Relaxed crystal structures

Sr2AuN (Cmcm), relaxed in r2SCAN:
{"group": "Cmcm", "cell": {"a": 3.749, "b": 19.083, "c": 5.246}, "sites": [["Sr", "4c", 0, 0.1002, 0.25], ["Sr", "4c", 0, 0.2854, 0.25], ["Au", "4c", 0, 0.46, 0.25], ["N", "4c", 0, 0.692, 0.25]]}

NaCa2N (R3m), relaxed in r2SCAN:
{"group": "R3m", "cell": {"a": 3.601, "c": 28.766}, "sites": [["Na", "3a", 0, 0, 0], ["Ca", "3a", 0, 0, 0.2101], ["Ca", "3a", 0, 0, 0.4571], ["N", "3a", 0, 0, 0.8336]]}

Zr2TiN (Immm), relaxed in r2SCAN:
{"group": "Immm", "cell": {"a": 3.326, "b": 4.084, "c": 9.968}, "sites": [["Zr", "4i", 0, 0, 0.3472], ["Ti", "2a", 0, 0, 0], ["N", "2d", 0.5, 0, 0.5]]}

Zr2TiN (P63/mmc), relaxed in r2SCAN:
{"group": "P6_3/mmc", "cell": {"a": 3.203, "c": 15.131}, "sites": [["Zr", "4f", "1/3", "2/3", 0.5876], ["Ti", "2c", "1/3", "2/3", 0.25], ["N", "2a", 0, 0, 0]]}

TiV2N (P4/nmm), relaxed in r2SCAN:
{"group": "P4/nmm", "origin": 2, "cell": {"a": 3.014, "c": 10.337}, "sites": [["Ti", "2c", 0.25, 0.25, 0.0977], ["V", "2c", 0.25, 0.25, 0.4286], ["V", "2c", 0.25, 0.25, 0.708], ["N", "2c", 0.25, 0.25, 0.8988]]}

Sr2HgN (Cmcm), relaxed in r2SCAN:
{"group": "Cmcm", "cell": {"a": 3.737, "b": 20.119, "c": 5.376}, "sites": [["Sr", "4c", 0, 0.11, 0.25], ["Sr", "4c", 0, 0.2836, 0.25], ["Hg", "4c", 0, 0.4629, 0.25], ["N", "4c", 0, 0.6956, 0.25]]}
